Relaxed structures from a DFT study of Be on Al's site in ScAl7N8 (Cm)

They can include metastable forms and reference structures, such as a clean host or a free molecule. Learned potentials proposed many of the starting structures, and made any amorphous part.

A periodic cell (Al27BeN32Sc4, charge -1), relaxed in r2SCAN:
64
Lattice="-5.0116 6.3218 5.4805 5.0116 6.3218 -5.4805 -5.0257 6.3218 -5.484" pbc="T T T"
Al -0.023 11.069 -8.2
N -0.636 9.475 -7.421
Al -2.524 9.522 -7.331
Be -2.425 12.642 -7.304
N -0.582 12.644 -7.309
Al -2.525 15.767 -7.331
N -2.958 6.322 -5.483
Al 0.026 6.323 -5.455
N 1.979 6.323 -5.472
Sc 5.002 6.322 -5.478
Al -4.995 9.485 -5.458
N -3.041 9.48 -5.467
Sc -0.007 9.48 -5.485
N 2.068 9.476 -5.479
Sc -4.965 12.643 -5.528
N -2.916 12.644 -5.54
Al -0.028 12.644 -5.486
Al -4.996 15.805 -5.459
N -3.041 15.81 -5.467
Al -2.471 11.096 -4.57
Al -2.471 14.192 -4.57
N -0.589 7.809 -4.49
Al -2.476 7.891 -4.53
Al 2.541 7.902 -4.499
N -5.609 7.997 -4.5
N -5.602 10.988 -4.511
N -0.586 11.148 -4.494
N -5.603 14.301 -4.512
N -5.609 17.291 -4.499
N -3.106 4.727 -2.725
Al 0.063 4.783 -2.728
N 1.956 4.8 -2.696
N 1.955 7.846 -2.697
Al -5.035 7.897 -2.72
N -3.106 7.919 -2.725
Al 0.064 7.863 -2.727
Al -4.991 11.045 -2.748
N -3.08 11.053 -2.738
Al 0.031 11.077 -2.738
Al -4.99 14.244 -2.748
N -3.079 14.236 -2.738
N -0.661 6.323 -1.945
N -5.648 9.492 -1.94
N -0.625 12.644 -1.94
Al -2.444 3.164 -1.833
N -0.523 3.168 -1.829
Al -2.537 6.323 -1.841
Al -2.445 9.481 -1.832
N -0.524 9.478 -1.829
Al -7.46 12.645 -1.83
N -5.541 12.645 -1.83
Al -2.513 12.644 -1.849
N -3.063 6.323 0.014
Sc -5.019 9.489 -0.004
N -2.944 9.492 0.002
Al -2.465 4.736 0.935
Al -2.466 7.91 0.935
N -5.598 7.82 0.987
Al -7.488 11.076 0.951
Al -2.471 11.066 0.981
N -5.6 11.158 0.99
Al -4.981 7.89 2.743
N -3.07 4.75 2.756
N -3.07 7.896 2.756

A periodic cell (Al27BeN32Sc4, charge +1, atomic moments summing to 1.5 μB), relaxed in r2SCAN:
64
Lattice="-5.0116 6.3218 5.4805 5.0116 6.3218 -5.4805 -5.0257 6.3218 -5.484" pbc="T T T"
Al -0.02 11.036 -8.204
N -0.64 9.466 -7.419
Be -2.517 12.641 -7.355
Al -2.529 9.503 -7.316
N -0.53 12.642 -7.275
Al -2.529 15.78 -7.314
N -2.962 6.32 -5.477
Al 0.019 6.32 -5.451
N 1.986 6.319 -5.462
Al -5.001 9.482 -5.453
N -3.041 9.471 -5.457
Sc -0.006 9.472 -5.484
N 2.071 9.474 -5.462
Sc -4.923 12.641 -5.52
N -2.791 12.641 -5.545
Al -5 15.801 -5.452
N -3.041 15.811 -5.456
N -0.586 7.804 -4.477
Al -2.484 7.879 -4.524
Al 2.537 7.899 -4.503
N -5.608 7.995 -4.488
N -5.58 11.004 -4.515
Al -2.457 11.03 -4.526
N -0.586 11.147 -4.481
N -5.58 14.279 -4.515
Al -2.456 14.252 -4.526
N -5.608 17.287 -4.488
N -3.098 4.731 -2.707
Al 0.047 4.769 -2.721
N 1.967 4.805 -2.679
N 1.967 7.835 -2.679
Al -5.03 7.925 -2.724
N -3.097 7.907 -2.706
Al 0.047 7.869 -2.72
N -3.083 11.048 -2.725
Al -4.997 11.052 -2.738
Al 0.039 11.069 -2.723
Al -4.998 14.231 -2.738
N -3.083 14.235 -2.726
N -0.633 6.319 -1.916
N -5.651 9.495 -1.939
N -0.632 12.641 -1.949
Al -2.445 3.159 -1.811
N -0.516 3.164 -1.821
Al -2.519 6.319 -1.821
Al -2.445 9.48 -1.812
N -0.516 9.474 -1.821
Al -7.465 12.64 -1.824
N -5.54 12.641 -1.818
Al -2.523 12.642 -1.841
Al -5 6.319 0.045
N -3.045 6.32 0.021
Sc -5.018 9.489 -0.004
N -2.941 9.486 0.018
Sc -0.023 12.641 -0.001
Al -2.452 4.734 0.942
Al -2.452 7.905 0.943
N -5.597 7.813 0.999
Al -7.496 11.082 0.955
Al -2.475 11.061 0.978
N -5.598 11.157 1.003
N -3.066 4.744 2.757
Al -4.973 7.89 2.758
N -3.066 7.893 2.758

A periodic cell (Al27BeN32Sc4, atomic moments summing to 0.7 μB), relaxed in r2SCAN:
64
Lattice="-5.0116 6.3218 5.4805 5.0116 6.3218 -5.4805 -5.0257 6.3218 -5.484" pbc="T T T"
Al 0.006 11.001 -8.234
N -0.64 9.469 -7.419
Al -2.525 9.515 -7.327
Be -2.751 12.645 -7.34
N -0.377 12.645 -7.283
Al -2.525 15.774 -7.327
N -2.891 12.645 -5.582
Al 0.026 6.323 -5.455
N 1.978 6.323 -5.475
Sc 5.005 6.323 -5.479
Al -4.995 9.488 -5.462
N -3.042 9.481 -5.468
Sc -0.004 9.48 -5.483
N 2.067 9.475 -5.478
Sc -4.98 12.645 -5.503
Al -4.994 15.801 -5.462
N -3.042 15.808 -5.469
Al -2.462 11.081 -4.572
Al -2.462 14.208 -4.572
N -0.592 7.809 -4.49
Al -2.475 7.887 -4.542
Al 2.541 7.899 -4.515
N -5.612 8 -4.501
N -5.6 10.984 -4.507
N -0.587 11.145 -4.484
N -5.6 14.305 -4.507
N -5.612 17.289 -4.501
Al -5.006 7.967 -2.754
N -3.095 4.731 -2.722
Al 0.037 4.771 -2.732
N 1.944 4.8 -2.706
N 1.944 7.845 -2.706
N -3.095 7.915 -2.723
Al 0.038 7.874 -2.732
Al -4.993 11.055 -2.743
N -3.082 11.056 -2.749
Al 0.032 11.075 -2.727
Al -4.993 14.234 -2.743
N -3.082 14.233 -2.749
N -0.645 6.323 -1.932
N -5.651 9.498 -1.939
Al -2.511 12.645 -1.854
N -0.625 12.645 -1.939
Al -2.443 3.153 -1.828
N -0.525 3.169 -1.826
Al -2.517 6.323 -1.833
Al -2.443 9.492 -1.827
N -0.525 9.476 -1.826
Al -7.461 12.645 -1.832
N -5.545 12.645 -1.824
N -3.041 6.323 0.02
Sc -5.015 9.487 -0.003
N -2.944 9.493 0.002
N -7.971 12.644 -0.006
Al -4.995 6.323 0.081
Al -2.461 4.725 0.943
Al -2.461 7.92 0.943
Al -7.487 11.08 0.938
N -5.598 7.822 0.997
Al -2.47 11.069 0.965
N -5.603 11.158 0.99
N -3.073 4.746 2.756
Al -4.98 7.892 2.753
N -3.073 7.9 2.756

A periodic cell (Al27BeN32Sc4, charge -1), relaxed in r2SCAN:
64
Lattice="-5.0116 6.3218 5.4805 5.0116 6.3218 -5.4805 -5.0257 6.3218 -5.484" pbc="T T T"
Al 0.021 11.035 -8.22
N -0.638 9.479 -7.422
Al -2.522 9.483 -7.326
Al -2.445 12.642 -7.31
N -0.527 12.642 -7.311
Al -2.522 15.801 -7.327
N 1.98 6.322 -5.458
Sc -0.012 9.427 -5.484
Al -4.992 9.483 -5.454
N -3.034 9.475 -5.465
N 2.066 9.484 -5.484
Sc -5.021 12.642 -5.48
N -2.944 12.642 -5.479
Al -4.993 15.801 -5.454
N -3.034 15.809 -5.465
Be 0.012 6.32 -5.433
Al -2.443 7.856 -4.552
N -0.57 7.743 -4.528
Al 2.52 7.894 -4.547
N -5.619 8.004 -4.494
N -5.603 10.974 -4.486
Al -2.463 11.068 -4.533
N -0.579 11.137 -4.505
Al -2.463 14.215 -4.533
N -5.604 14.31 -4.486
N -5.62 17.28 -4.493
Al 0.02 4.782 -2.771
Al 0.02 7.859 -2.769
N -3.079 4.729 -2.733
N 1.933 4.756 -2.72
Al -4.991 7.926 -2.74
N -3.08 7.911 -2.733
N 1.933 7.884 -2.719
N -3.084 11.044 -2.727
Al -4.999 11.07 -2.705
Al 0.026 11.08 -2.738
Al -4.999 14.214 -2.705
N -3.084 14.241 -2.727
N -0.647 12.641 -1.955
N -0.633 6.32 -1.924
N -5.65 9.482 -1.942
Al -2.439 3.163 -1.829
N -0.519 3.169 -1.832
Al -2.514 6.32 -1.843
Al -2.44 9.478 -1.83
N -0.52 9.471 -1.832
Al -7.428 12.642 -1.802
N -5.525 12.642 -1.769
Al -2.55 12.643 -1.814
Al -4.987 6.32 0.025
N -3.032 6.32 0.017
Sc -5.024 9.535 -0.002
N -2.946 9.479 -0.004
N -8.021 12.642 -0.008
Sc -0.053 12.642 -0.005
Al -2.464 4.723 0.948
Al -2.465 7.918 0.948
Al -7.455 11.106 0.928
Al -2.491 11.069 0.933
N -5.591 7.825 0.977
N -5.582 11.222 0.951
Al -4.986 7.881 2.744
N -3.075 4.757 2.761
N -3.075 7.883 2.761

A periodic cell (Al27BeN32Sc4, charge +1), relaxed in r2SCAN:
64
Lattice="-5.0116 6.3218 5.4805 5.0116 6.3218 -5.4805 -5.0257 6.3218 -5.484" pbc="T T T"
Al 0.026 11.046 -8.192
N -0.598 9.477 -7.361
Al -2.498 9.471 -7.334
Al -2.424 12.644 -7.303
N -0.528 12.645 -7.315
N -2.974 9.431 -5.457
N 1.982 9.447 -5.493
Al -4.975 9.474 -5.465
N -2.911 12.645 -5.475
Al -4.974 15.814 -5.465
N -2.973 15.859 -5.458
Sc -0.089 9.254 -5.425
Sc -4.999 12.644 -5.368
Al 2.549 7.901 -4.554
Al -2.427 11.056 -4.551
N -0.54 11.065 -4.559
Al -2.427 14.233 -4.551
Al -2.591 7.774 -4.543
N -5.604 8.008 -4.486
N -5.628 10.928 -4.496
N -5.627 14.361 -4.496
N -5.604 17.281 -4.486
N -0.634 5.502 -4.437
N -0.635 7.146 -4.436
N -3.072 11.036 -2.763
Al 0.053 11.066 -2.777
N -3.072 14.253 -2.764
N -3.072 4.75 -2.723
N 1.941 4.757 -2.728
Al -4.985 7.921 -2.711
N -3.072 7.896 -2.722
N 1.941 7.888 -2.728
Al -4.979 11.043 -2.744
Al -4.979 14.246 -2.744
Al 0.05 4.859 -2.648
Al 0.05 7.785 -2.648
N -0.63 12.645 -2.045
N -0.523 3.195 -1.87
Al -7.508 9.496 -1.854
N -5.609 9.49 -1.879
N -0.522 9.45 -1.87
Al -2.509 12.645 -1.909
Al -2.464 3.162 -1.836
Al -2.52 6.323 -1.788
N -0.633 6.322 -1.78
Al -2.463 9.484 -1.836
Al -7.436 12.645 -1.841
N -5.496 12.644 -1.837
Be -4.745 12.644 -0.24
N -8.119 12.645 -0.077
Sc -0.136 12.644 -0.06
Al -4.982 6.323 0.01
N -3.047 6.323 0.037
N -3.029 9.52 -0.013
N -2.98 12.645 -0.049
Sc -5.101 9.714 0.057
Al -2.497 4.705 0.926
N -5.551 7.902 0.921
Al -2.497 7.94 0.926
Al -2.463 11.066 0.926
Al -7.602 11.194 0.937
N -3.056 4.746 2.746
Al -4.958 7.902 2.704
N -3.056 7.9 2.746

A periodic cell (Al27BeN32Sc4, atomic moments summing to 0.8 μB), relaxed in r2SCAN:
64
Lattice="-5.0116 6.3218 5.4805 5.0116 6.3218 -5.4805 -5.0257 6.3218 -5.484" pbc="T T T"
Al 0.022 11.043 -8.212
N -0.62 9.483 -7.4
Al -2.513 9.479 -7.329
Al -2.439 12.642 -7.306
N -0.53 12.642 -7.311
Sc -0.045 9.366 -5.464
Al -4.985 9.48 -5.454
N -3.013 9.464 -5.462
N 2.028 9.471 -5.486
N -2.938 12.642 -5.477
Al -4.986 15.805 -5.455
N -3.013 15.821 -5.463
Sc -5.02 12.642 -5.442
Al 2.531 7.892 -4.551
N -0.594 7.607 -4.495
Al -2.504 7.834 -4.544
N -5.615 8.004 -4.492
N -5.615 10.957 -4.487
Al -2.451 11.068 -4.537
N -0.562 11.11 -4.525
Al -2.451 14.217 -4.538
N -5.615 14.328 -4.487
N -5.615 17.28 -4.492
N -3.08 4.735 -2.727
Al 0.037 4.794 -2.715
N 1.938 4.754 -2.721
Al 0.037 7.846 -2.715
Al -4.99 7.919 -2.732
N -3.08 7.906 -2.727
N 1.938 7.886 -2.721
N -3.08 11.04 -2.739
Al -4.989 11.062 -2.717
Al 0.035 11.078 -2.748
Al -4.989 14.222 -2.717
N -3.08 14.244 -2.739
N -0.645 12.642 -1.981
N -0.632 6.32 -1.886
N -5.632 9.48 -1.92
Al -2.452 3.16 -1.83
N -0.524 3.171 -1.839
Al -2.517 6.32 -1.824
Al -7.525 9.484 -1.849
Al -2.453 9.48 -1.829
N -0.525 9.469 -1.839
Al -7.426 12.642 -1.81
N -5.511 12.642 -1.779
Al -2.539 12.642 -1.844
Be -4.889 12.641 -0.068
Al -4.983 6.32 0.019
N -3.035 6.32 0.024
N -2.985 9.491 -0.005
Sc -5.058 9.596 0.016
N -8.049 12.642 -0.025
N -3.033 12.642 -0.002
Sc -0.075 12.642 -0.023
Al -2.479 4.716 0.942
Al -2.479 7.925 0.942
Al -7.515 11.128 0.937
Al -2.481 11.069 0.93
N -5.574 7.852 0.956
N -5.606 11.355 0.985
Al -4.976 7.883 2.732
N -3.067 4.754 2.76
N -3.067 7.887 2.76

A periodic cell (Al27BeN32Sc4, charge -1), relaxed in r2SCAN:
64
Lattice="-5.0116 6.3218 5.4805 5.0116 6.3218 -5.4805 -5.0257 6.3218 -5.484" pbc="T T T"
Al 0.015 11.078 -8.209
N -0.632 9.488 -7.42
Al -2.52 9.492 -7.322
Al -2.402 12.668 -7.325
N -0.505 12.683 -7.33
N -2.955 6.32 -5.482
Al 0.025 6.321 -5.453
N 1.985 6.331 -5.455
N -3.034 9.494 -5.467
Sc -0.013 9.483 -5.478
N 2.065 9.481 -5.475
N -2.952 12.65 -5.494
Al -4.994 15.809 -5.467
N -3.034 15.801 -5.477
Sc -5.033 6.348 -5.433
Al -4.994 9.467 -5.419
N -0.607 7.809 -4.501
Al -2.505 7.893 -4.511
Al 2.59 7.925 -4.507
N -5.609 10.987 -4.502
Al -2.467 11.088 -4.54
N -0.582 11.165 -4.492
Al -2.469 14.21 -4.539
N -5.604 14.314 -4.501
N -5.61 17.285 -4.493
N -5.577 8.002 -4.423
N -3.082 4.721 -2.731
Al 0.022 4.76 -2.738
N 1.935 4.764 -2.723
Be -4.961 7.943 -2.743
N -3.134 7.926 -2.731
Al 0.008 7.883 -2.739
N 1.908 7.888 -2.724
Al -4.994 11.009 -2.738
N -3.08 11.062 -2.729
Al 0.025 11.086 -2.722
Al -4.993 14.242 -2.737
N -3.082 14.239 -2.723
N -5.622 9.429 -1.979
N -0.658 6.32 -1.949
Al -2.562 6.351 -1.862
Al -7.493 9.463 -1.865
N -0.621 12.649 -1.911
Al -2.439 3.165 -1.821
N -0.52 3.16 -1.81
Al -2.476 9.463 -1.846
N -0.543 9.483 -1.829
Al -7.459 12.639 -1.822
N -5.54 12.636 -1.829
Al -2.508 12.645 -1.833
Sc -5.028 9.452 -0.051
Al -4.994 6.335 -0.008
N -3.035 6.326 0.017
Sc -0.003 6.323 -0.022
N -2.95 9.484 -0.003
Al -2.466 4.734 0.942
Al -2.465 7.919 0.941
Al -2.467 11.046 0.944
Al -7.477 11.074 0.937
N -5.601 7.806 0.998
N -5.591 11.137 0.971
N -3.074 4.752 2.758
Al -4.983 7.884 2.755
N -3.07 7.89 2.76

A periodic cell (Al27BeN32Sc4, charge +1), relaxed in r2SCAN:
64
Lattice="-5.0116 6.3218 5.4805 5.0116 6.3218 -5.4805 -5.0257 6.3218 -5.484" pbc="T T T"
Al 0.044 11.039 -8.217
N -0.62 9.476 -7.419
Al -2.613 15.759 -7.428
Al -2.506 9.48 -7.325
Al -2.4 12.641 -7.322
N -0.478 12.64 -7.316
N -3.036 6.341 -5.461
Al 0.056 6.306 -5.464
Sc -0.029 9.51 -5.472
N 2.058 9.505 -5.463
N -2.917 12.658 -5.491
N -2.961 15.809 -5.537
Al -4.966 15.853 -5.484
N 2.047 6.378 -5.433
N -3.033 9.496 -5.449
Al -4.958 9.62 -5.416
Sc -5.11 6.503 -5.311
N -5.61 11.114 -4.569
N -0.594 7.792 -4.528
Al -2.478 7.891 -4.514
Al -2.449 11.106 -4.532
N -0.578 11.193 -4.456
Al -2.442 14.218 -4.544
N -5.606 14.379 -4.512
N -5.584 17.352 -4.526
Al 2.449 7.984 -4.444
N -5.667 8.383 -3.962
Al -4.961 11.08 -2.863
Al 0.041 4.721 -2.767
N -3.06 4.693 -2.749
N 1.955 4.745 -2.73
N 1.838 7.843 -2.697
N -3.078 7.884 -2.711
Al -0.039 7.855 -2.75
N -3.075 11.059 -2.715
Al 0.03 11.113 -2.691
Al -4.989 14.235 -2.749
N -3.067 14.23 -2.734
Be -4.782 7.702 -2.614
N -5.69 9.216 -2.535
N -0.649 6.273 -1.988
Al -2.519 6.296 -1.852
N -0.512 3.136 -1.764
Al -2.436 3.15 -1.814
Al -2.448 9.462 -1.842
N -0.53 9.483 -1.832
Al -7.487 12.64 -1.809
N -5.546 12.584 -1.826
Al -2.48 12.659 -1.824
N -0.584 12.679 -1.833
Sc -5.092 9.424 -0.223
Sc 0.031 6.422 -0.078
Al -4.97 6.331 0.016
N -3.035 6.347 0.005
N -3.021 9.502 -0.028
Al -2.47 4.785 0.923
Al -2.477 7.941 0.929
Al -2.473 11.045 0.935
Al -7.472 11.084 0.92
N -5.563 11.078 0.909
N -5.557 7.865 0.973
N -3.069 4.759 2.745
Al -4.952 7.898 2.76
N -3.051 7.888 2.757

A periodic cell (Al27BeN32Sc4, atomic moments summing to 0.8 μB), relaxed in r2SCAN:
64
Lattice="-5.0116 6.3218 5.4805 5.0116 6.3218 -5.4805 -5.0257 6.3218 -5.484" pbc="T T T"
Al 0.03 11.071 -8.215
N -0.626 9.493 -7.424
Al -2.547 15.79 -7.37
Al -2.511 9.494 -7.328
Al -2.401 12.666 -7.324
N -0.492 12.679 -7.331
N -2.984 6.333 -5.477
Al 0.039 6.322 -5.459
N 2.008 6.347 -5.457
N -3.029 9.498 -5.465
Sc -0.021 9.497 -5.479
N 2.062 9.495 -5.476
N -2.941 12.658 -5.494
Al -4.981 15.826 -5.472
N -3.006 15.809 -5.495
Sc -5.058 6.394 -5.401
Al -4.971 9.528 -5.437
N -0.597 7.806 -4.51
Al -2.488 7.898 -4.515
Al 2.526 7.947 -4.499
N -5.608 11.019 -4.521
Al -2.459 11.098 -4.542
N -0.579 11.183 -4.484
Al -2.46 14.216 -4.542
N -5.601 14.338 -4.507
N -5.601 17.31 -4.509
N -5.607 8.099 -4.336
Al 0.034 4.752 -2.752
Al -4.969 11.061 -2.784
N -3.071 4.721 -2.74
N 1.947 4.766 -2.728
Be -4.89 7.849 -2.702
N -3.113 7.918 -2.727
Al 0 7.879 -2.744
N 1.896 7.883 -2.722
N -3.07 11.065 -2.726
Al 0.03 11.1 -2.718
Al -4.987 14.249 -2.743
N -3.073 14.241 -2.73
N -5.648 9.402 -2.113
N -0.648 6.309 -1.966
Al -2.541 6.338 -1.861
N -0.602 12.666 -1.891
Al -2.438 3.168 -1.824
N -0.517 3.158 -1.805
Al -2.456 9.467 -1.846
N -0.529 9.487 -1.83
Al -7.467 12.649 -1.82
N -5.539 12.631 -1.827
Al -2.493 12.655 -1.837
Sc -5.049 9.447 -0.104
Al -4.979 6.339 -0.003
N -3.03 6.339 0.01
Sc 0.006 6.354 -0.041
N -2.978 9.494 -0.015
Al -2.468 4.756 0.93
Al -2.466 7.931 0.934
Al -2.471 11.048 0.938
Al -7.477 11.085 0.931
N -5.581 11.121 0.946
N -5.583 7.834 0.986
N -3.069 4.763 2.749
Al -4.966 7.897 2.751
N -3.06 7.896 2.755

A periodic cell (Al55BeN64Sc8, charge -1), relaxed in r2SCAN:
128
Lattice="-10.0372 -6.3218 -0.0035 10.0372 -6.3218 0.0035 0.0141 -6.3218 10.9645" pbc="T T T"
N -2.953 -9.483 -0.001
Al 0.034 -9.485 0.036
N 1.989 -9.49 0.018
Sc -5.029 -9.427 -0.002
N -3.019 -6.322 0.023
N 2.056 -6.321 0.002
Al 5.046 -6.322 0.032
N 7.001 -6.322 0.018
Sc 10.015 -6.322 0.003
Sc -5.029 -3.217 -0.003
N -2.952 -3.161 -0.001
Al 0.034 -3.158 0.036
N 1.989 -3.153 0.018
Be -4.996 -6.323 0.057
Al 2.587 -11.104 0.937
Al -2.475 -11.042 0.943
Al -7.45 -7.861 0.934
Al -2.488 -7.893 0.933
Al 2.554 -7.893 0.941
Al 7.562 -7.923 0.946
Al -2.488 -4.751 0.932
Al 2.554 -4.751 0.941
N -0.592 -10.967 0.994
N -0.585 -8.001 0.993
N -5.581 -7.752 0.961
N 4.439 -7.822 0.983
N -5.582 -4.891 0.96
N 4.439 -4.821 0.982
N -0.585 -4.641 0.994
N -0.592 -1.676 0.993
Al -4.989 -11.076 2.74
Al 0.035 -11.045 2.745
Al -10.002 -7.921 2.741
Al -4.985 -7.862 2.712
Al 0.032 -7.923 2.745
Al 5.048 -7.89 2.743
Al -4.985 -4.782 2.711
Al 0.032 -4.72 2.745
N -3.08 -11.077 2.757
N 1.941 -11.051 2.756
N -8.096 -7.914 2.752
N -3.072 -7.887 2.762
N 1.944 -7.919 2.758
N 6.957 -7.889 2.761
N -3.072 -4.758 2.762
N 1.944 -4.725 2.758
N -0.623 -9.484 3.549
N 4.394 -6.322 3.543
N -0.624 -3.159 3.549
Al 2.514 -12.644 3.64
Al -2.511 -9.479 3.639
Al 7.526 -9.487 3.642
N -5.644 -6.322 3.555
Al 2.511 -6.322 3.64
Al -2.439 -12.644 3.655
N -0.52 -12.644 3.663
Al -7.45 -9.477 3.651
N -5.535 -9.475 3.654
Al 2.588 -9.489 3.654
N 4.503 -9.49 3.657
Al -2.435 -6.322 3.656
N -0.513 -6.322 3.664
N -2.946 -12.643 5.48
Al 0.036 -12.644 5.511
N 1.989 -12.644 5.5
N -7.963 -9.483 5.479
Al -4.98 -9.483 5.508
N -3.025 -9.481 5.499
Sc 0.002 -9.484 5.481
N 2.074 -9.482 5.483
Al 5.057 -9.482 5.511
N 7.012 -9.484 5.502
Sc 10.039 -9.481 5.485
Sc -5.013 -6.321 5.478
N -2.94 -6.322 5.485
Al 0.043 -6.322 5.511
N 1.997 -6.322 5.5
Sc 5.018 -6.321 5.482
Al -2.465 -14.209 6.434
Al 2.561 -14.238 6.43
Al -2.464 -11.078 6.434
Al 7.58 -11.077 6.434
Al -7.471 -11.049 6.433
Al 2.561 -11.049 6.429
Al -2.457 -7.888 6.43
Al 2.566 -7.916 6.436
N -0.577 -14.131 6.471
N -0.577 -11.156 6.47
N -5.589 -10.971 6.474
N 4.443 -10.969 6.472
N -5.594 -7.995 6.468
N 4.448 -7.994 6.477
N -0.572 -7.809 6.472
N -0.572 -4.834 6.472
N -3.068 -14.243 8.238
Al 0.033 -14.203 8.234
N 1.945 -14.211 8.239
Al -9.994 -11.084 8.231
N -8.089 -11.08 8.239
Al 0.033 -11.083 8.234
N 1.945 -11.076 8.239
N -3.068 -11.045 8.239
Al 5.054 -11.039 8.237
N 6.964 -11.049 8.241
Al -4.983 -7.926 8.233
N -3.074 -7.916 8.238
Al 0.044 -7.881 8.235
N 1.949 -7.885 8.242
Al -4.983 -14.216 8.258
Al -4.983 -11.07 8.258
N -0.627 -12.643 9.022
N -5.639 -9.483 9.021
N 4.398 -9.482 9.025
N -0.626 -6.321 9.022
Al -2.432 -15.802 9.144
N -0.51 -15.806 9.147
Al 2.52 -15.809 9.127
Al 2.585 -12.643 9.145
N 4.504 -12.643 9.145
Al 7.531 -12.643 9.126
Al -2.432 -9.485 9.144
N -0.51 -9.48 9.147
Al 2.52 -9.478 9.127
Al -7.408 -12.643 9.162
N -5.513 -12.643 9.182
Al -2.535 -12.644 9.156
N -7.992 -12.643 10.96
Sc -0.02 -12.643 10.963

A periodic cell (Al55BeN64Sc8, charge +1), relaxed in r2SCAN:
128
Lattice="-10.0372 -6.3218 -0.0035 10.0372 -6.3218 0.0035 0.0141 -6.3218 10.9645" pbc="T T T"
Al 0.045 -9.492 0.034
N 2.052 -9.539 0.05
N -3.046 -9.441 0.007
N 2.106 -6.322 0.012
Al 5.068 -6.322 0.012
N 7.026 -6.322 0.014
N -3.046 -3.203 0.006
Al 0.045 -3.151 0.034
Sc -5.111 -9.249 0.073
Sc -5.112 -3.395 0.073
N 2.052 -3.104 0.05
Al -2.515 -11.015 0.94
Al 7.522 -7.951 0.943
Al -2.458 -7.883 0.922
Al 2.591 -7.902 0.944
N 4.487 -7.889 0.932
Al -2.458 -4.76 0.922
N 4.487 -4.755 0.931
Al 2.591 -4.742 0.944
Al 2.427 -11.194 0.957
N -0.618 -10.945 0.996
N -0.572 -7.995 0.976
Al -7.61 -7.77 0.953
N -0.572 -4.648 0.976
N -0.618 -1.698 0.995
N -5.667 -7.156 1.053
N -5.668 -5.487 1.053
Al -4.981 -11.067 2.716
N -3.085 -7.868 2.74
Al 0.043 -7.92 2.739
N 1.955 -7.926 2.744
Al 5.056 -7.899 2.719
N -3.085 -4.776 2.74
Al 0.043 -4.723 2.739
N 1.955 -4.717 2.744
N -3.084 -11.069 2.756
N 1.923 -11.077 2.77
Al 0.001 -11.046 2.754
N -8.114 -7.889 2.766
N 6.954 -7.897 2.76
Al -4.968 -7.778 2.833
Al -4.968 -4.866 2.833
Al 0.001 -1.597 2.753
N -0.628 -9.471 3.542
N 4.397 -6.322 3.5
N -0.628 -3.172 3.542
Al -7.462 -9.468 3.642
Al -2.511 -9.473 3.632
Al 2.576 -9.497 3.645
N 4.498 -9.526 3.605
Al 7.527 -9.493 3.636
N -5.54 -9.44 3.601
Al 2.512 -6.322 3.625
Al -2.447 -12.644 3.65
N -0.531 -12.643 3.672
Al 2.484 -12.644 3.713
N -5.665 -6.322 3.707
Al -2.412 -6.322 3.669
N -0.503 -6.322 3.658
N -2.951 -12.644 5.472
Al 0.022 -12.643 5.531
N 1.97 -12.644 5.546
N -7.95 -9.477 5.468
Al -4.979 -9.472 5.505
N -3.03 -9.474 5.483
Sc 0.013 -9.483 5.475
N 2.088 -9.488 5.471
Al 5.059 -9.494 5.509
N 7.007 -9.491 5.487
N -2.927 -6.322 5.489
Al 0.055 -6.322 5.512
N 2.012 -6.322 5.486
Sc 5.013 -6.322 5.458
Sc 0.012 -3.16 5.475
Sc 5.043 -12.643 5.606
Al -2.463 -14.213 6.416
Al -2.463 -11.074 6.417
Al 7.594 -11.07 6.435
Al -7.47 -11.047 6.417
Al -2.443 -7.896 6.431
Al 2.567 -7.918 6.421
Al 2.557 -14.245 6.451
N -0.579 -14.141 6.477
N -0.578 -11.146 6.477
N -5.584 -10.968 6.459
Al 2.557 -11.041 6.451
N 4.436 -10.942 6.519
N -5.601 -8.023 6.514
N 4.453 -7.997 6.462
N -0.561 -7.814 6.467
N -0.561 -4.829 6.467
Al -4.961 -14.223 8.224
N -3.059 -14.239 8.223
Al 0.041 -14.215 8.238
Al -9.989 -11.082 8.226
N -8.075 -11.078 8.229
Al -4.961 -11.065 8.225
Al 0.041 -11.072 8.238
N -3.059 -11.05 8.223
N 6.967 -11.037 8.243
N -3.07 -7.93 8.24
Al 0.049 -7.883 8.23
N 1.963 -7.888 8.233
N 1.956 -14.227 8.268
N 1.957 -11.061 8.268
Al 5.066 -11.019 8.278
Al -4.971 -7.947 8.274
N -0.594 -12.643 9.023
N -0.641 -6.322 8.989
Al 2.534 -15.826 9.132
Al -7.435 -12.643 9.142
N -5.504 -12.644 9.148
Al -2.479 -12.644 9.101
Al 2.606 -12.644 9.143
N 4.52 -12.644 9.143
Al 7.521 -12.644 9.101
N -5.603 -9.514 9.103
Al 2.534 -9.462 9.132
N 4.434 -9.451 9.107
Al -2.448 -15.792 9.152
N -0.514 -15.811 9.164
Al -2.448 -9.496 9.152
N -0.514 -9.475 9.164
Be -4.763 -12.644 10.738
N -8.124 -12.643 10.906
N -3.008 -12.644 10.932
Sc 9.894 -12.643 10.948
Sc 0.038 -12.644 10.955
